Relaxed structures from a DFT study of the etch step *Al + *F → AlF(g) (the Al is an adatom, and takes F from the terrace) on Al(111) with 0.9 F per nm² on its terrace

They can include metastable forms and reference structures, such as a clean host or a free molecule. Learned potentials proposed many of the starting structures, and made any amorphous part.

A slab (Al65F), relaxed in r2SCAN+rVV10 with the first 32 atoms held:
66
Lattice="11.281 0 0 -5.6405 9.7696 0 0 0 22.5" pbc="T T F"
Al 0 1.628 6
Al 2.82 1.628 6
Al 5.641 1.628 6
Al 8.461 1.628 6
Al -1.41 4.071 6
Al 1.41 4.071 6
Al 4.23 4.071 6
Al 7.051 4.071 6
Al -2.82 6.513 6
Al 0 6.513 6
Al 2.82 6.513 6
Al 5.641 6.513 6
Al -4.23 8.956 6
Al -1.41 8.956 6
Al 1.41 8.956 6
Al 4.23 8.956 6
Al 1.41 0.814 8.303
Al 4.23 0.814 8.303
Al 7.051 0.814 8.303
Al 9.871 0.814 8.303
Al 0 3.257 8.303
Al 2.82 3.257 8.303
Al 5.64 3.257 8.303
Al 8.461 3.257 8.303
Al -1.41 5.699 8.303
Al 1.41 5.699 8.303
Al 4.23 5.699 8.303
Al 7.051 5.699 8.303
Al -2.82 8.141 8.303
Al 0 8.141 8.303
Al 2.82 8.141 8.303
Al 5.641 8.141 8.303
Al -0.006 9.737 10.55
Al 0.027 0.018 10.585
Al 8.48 0.004 10.575
Al -1.396 2.437 10.581
Al 7.066 2.44 10.586
Al 1.422 2.471 10.58
Al 4.244 2.468 10.556
Al 8.461 4.847 10.556
Al -0.014 4.899 10.582
Al 2.796 4.929 10.556
Al 5.666 4.908 10.587
Al -1.423 7.332 10.594
Al 1.403 7.341 10.593
Al -4.206 7.362 10.591
Al 4.248 7.359 10.587
Al 2.84 0.008 10.686
Al 5.72 1.462 12.796
Al 4.162 4.293 12.806
Al -2.859 6.305 12.796
Al 0.063 1.642 12.911
Al 8.503 1.588 12.885
Al 2.882 1.811 12.902
Al -1.442 4.001 12.902
Al 1.335 4.145 12.882
Al -0.045 6.508 12.909
Al 2.799 6.588 12.891
Al 5.675 6.598 12.895
Al 1.431 8.916 12.903
Al 4.279 8.988 12.911
Al 6.937 3.96 13.002
Al -1.387 8.887 12.968
Al -4.205 9.027 12.994
F -2.776 8.85 14.244
Al 4.766 2.775 14.813

A slab (Al65F), relaxed in r2SCAN+rVV10 with the first 32 atoms held:
66
Lattice="11.281 0 0 -5.6405 9.7696 0 0 0 22.5" pbc="T T F"
Al 0 1.628 6
Al 2.82 1.628 6
Al 5.641 1.628 6
Al 8.461 1.628 6
Al -1.41 4.071 6
Al 1.41 4.071 6
Al 4.23 4.071 6
Al 7.051 4.071 6
Al -2.82 6.513 6
Al 0 6.513 6
Al 2.82 6.513 6
Al 5.641 6.513 6
Al -4.23 8.956 6
Al -1.41 8.956 6
Al 1.41 8.956 6
Al 4.23 8.956 6
Al 1.41 0.814 8.303
Al 4.23 0.814 8.303
Al 7.051 0.814 8.303
Al 9.871 0.814 8.303
Al 0 3.257 8.303
Al 2.82 3.257 8.303
Al 5.64 3.257 8.303
Al 8.461 3.257 8.303
Al -1.41 5.699 8.303
Al 1.41 5.699 8.303
Al 4.23 5.699 8.303
Al 7.051 5.699 8.303
Al -2.82 8.141 8.303
Al 0 8.141 8.303
Al 2.82 8.141 8.303
Al 5.641 8.141 8.303
Al 2.798 4.921 10.536
Al 7.058 7.307 10.544
Al 0.033 0.032 10.587
Al 2.827 0.034 10.61
Al 8.489 0.01 10.583
Al -1.383 2.448 10.578
Al 4.234 2.445 10.583
Al 7.071 2.447 10.589
Al -0.016 4.917 10.559
Al 5.648 4.886 10.584
Al 8.455 4.874 10.597
Al -1.414 7.331 10.588
Al 1.411 7.351 10.583
Al 4.245 7.351 10.572
Al 0.001 9.752 10.571
Al 1.438 2.444 10.672
Al 5.732 1.482 12.824
Al 1.345 4.228 12.803
Al 4.106 4.207 12.807
Al -4.203 8.809 12.788
Al 8.541 1.615 12.897
Al -1.423 4.056 12.907
Al -2.836 6.432 12.896
Al 5.63 6.499 12.876
Al -0.042 6.555 12.911
Al 2.82 6.6 12.883
Al -1.444 8.921 12.897
Al 1.453 8.937 12.896
Al 4.296 8.986 12.894
Al 0.057 1.669 12.981
Al 6.983 4.006 13.001
Al 2.948 1.713 13.126
F 1.451 1.547 14.272
Al 5.089 2.957 14.856

A slab (Al65F), relaxed in r2SCAN+rVV10 with the first 32 atoms held:
66
Lattice="11.281 0 0 -5.6405 9.7696 0 0 0 22.5" pbc="T T F"
Al 0 1.628 6
Al 2.82 1.628 6
Al 5.641 1.628 6
Al 8.461 1.628 6
Al -1.41 4.071 6
Al 1.41 4.071 6
Al 4.23 4.071 6
Al 7.051 4.071 6
Al -2.82 6.513 6
Al 0 6.513 6
Al 2.82 6.513 6
Al 5.641 6.513 6
Al -4.23 8.956 6
Al -1.41 8.956 6
Al 1.41 8.956 6
Al 4.23 8.956 6
Al 1.41 0.814 8.303
Al 4.23 0.814 8.303
Al 7.051 0.814 8.303
Al 9.871 0.814 8.303
Al 0 3.257 8.303
Al 2.82 3.257 8.303
Al 5.64 3.257 8.303
Al 8.461 3.257 8.303
Al -1.41 5.699 8.303
Al 1.41 5.699 8.303
Al 4.23 5.699 8.303
Al 7.051 5.699 8.303
Al -2.82 8.141 8.303
Al 0 8.141 8.303
Al 2.82 8.141 8.303
Al 5.641 8.141 8.303
Al 8.465 0.001 10.575
Al -1.406 2.437 10.582
Al 1.404 2.432 10.577
Al 4.234 2.446 10.556
Al 7.054 2.441 10.566
Al -2.822 4.892 10.58
Al -0.002 4.883 10.577
Al 2.826 4.893 10.579
Al 5.641 4.89 10.575
Al 1.425 7.327 10.573
Al 4.235 7.329 10.582
Al 7.041 7.327 10.573
Al -1.422 7.358 10.607
Al -2.798 9.752 10.601
Al -0.024 9.754 10.594
Al 5.64 9.768 10.579
Al 2.837 1.621 12.847
Al 5.644 1.64 12.848
Al 0.01 6.592 12.834
Al -0.003 1.605 12.903
Al 8.456 1.618 12.88
Al -1.481 4.031 12.872
Al 1.491 4.026 12.862
Al 4.251 4.076 12.875
Al 7.032 4.07 12.876
Al -2.86 6.523 12.878
Al 2.85 6.522 12.91
Al 5.632 6.513 12.897
Al -4.247 8.948 12.87
Al 1.43 8.967 12.858
Al 4.234 8.952 12.894
Al -1.416 8.969 13.295
Al 0.02 4.905 14.876
F -1.413 8.986 14.98

A molecule (AlF), relaxed in r2SCAN+rVV10:
2
AlF
Al 0.007 -0.83 0.029
F -0.007 0.83 -0.029

A slab (Al65F), relaxed in r2SCAN+rVV10 with the first 32 atoms held:
66
Lattice="11.281 0 0 -5.6405 9.7696 0 0 0 22.5" pbc="T T F"
Al 0 1.628 6
Al 2.82 1.628 6
Al 5.641 1.628 6
Al 8.461 1.628 6
Al -1.41 4.071 6
Al 1.41 4.071 6
Al 4.23 4.071 6
Al 7.051 4.071 6
Al -2.82 6.513 6
Al 0 6.513 6
Al 2.82 6.513 6
Al 5.641 6.513 6
Al -4.23 8.956 6
Al -1.41 8.956 6
Al 1.41 8.956 6
Al 4.23 8.956 6
Al 1.41 0.814 8.303
Al 4.23 0.814 8.303
Al 7.051 0.814 8.303
Al 9.871 0.814 8.303
Al 0 3.257 8.303
Al 2.82 3.257 8.303
Al 5.64 3.257 8.303
Al 8.461 3.257 8.303
Al -1.41 5.699 8.303
Al 1.41 5.699 8.303
Al 4.23 5.699 8.303
Al 7.051 5.699 8.303
Al -2.82 8.141 8.303
Al 0 8.141 8.303
Al 2.82 8.141 8.303
Al 5.641 8.141 8.303
Al 4.235 2.434 10.573
Al 7.051 2.437 10.577
Al 9.866 2.434 10.573
Al 1.41 2.454 10.593
Al 0.016 4.873 10.602
Al 2.804 4.873 10.602
Al 5.644 4.883 10.576
Al 8.457 4.883 10.576
Al -4.23 7.327 10.582
Al -1.425 7.327 10.578
Al 1.41 7.324 10.586
Al 4.246 7.327 10.578
Al -5.632 9.768 10.583
Al -2.828 9.768 10.583
Al -0.003 9.767 10.58
Al 2.823 9.766 10.579
Al -0.008 1.632 12.88
Al 2.828 1.632 12.88
Al 5.648 1.619 12.891
Al 8.453 1.619 12.89
Al -1.437 4.058 12.868
Al 4.257 4.057 12.867
Al 7.051 4.062 12.894
Al -2.851 6.516 12.889
Al -0.08 6.541 12.876
Al 2.9 6.54 12.875
Al 5.671 6.515 12.888
Al -4.23 8.968 12.905
Al -1.434 8.979 12.893
Al 1.411 8.961 12.895
Al 4.254 8.978 12.893
Al 1.411 4.031 13.111
F 1.414 4.292 14.977
Al 1.411 6.138 15.06
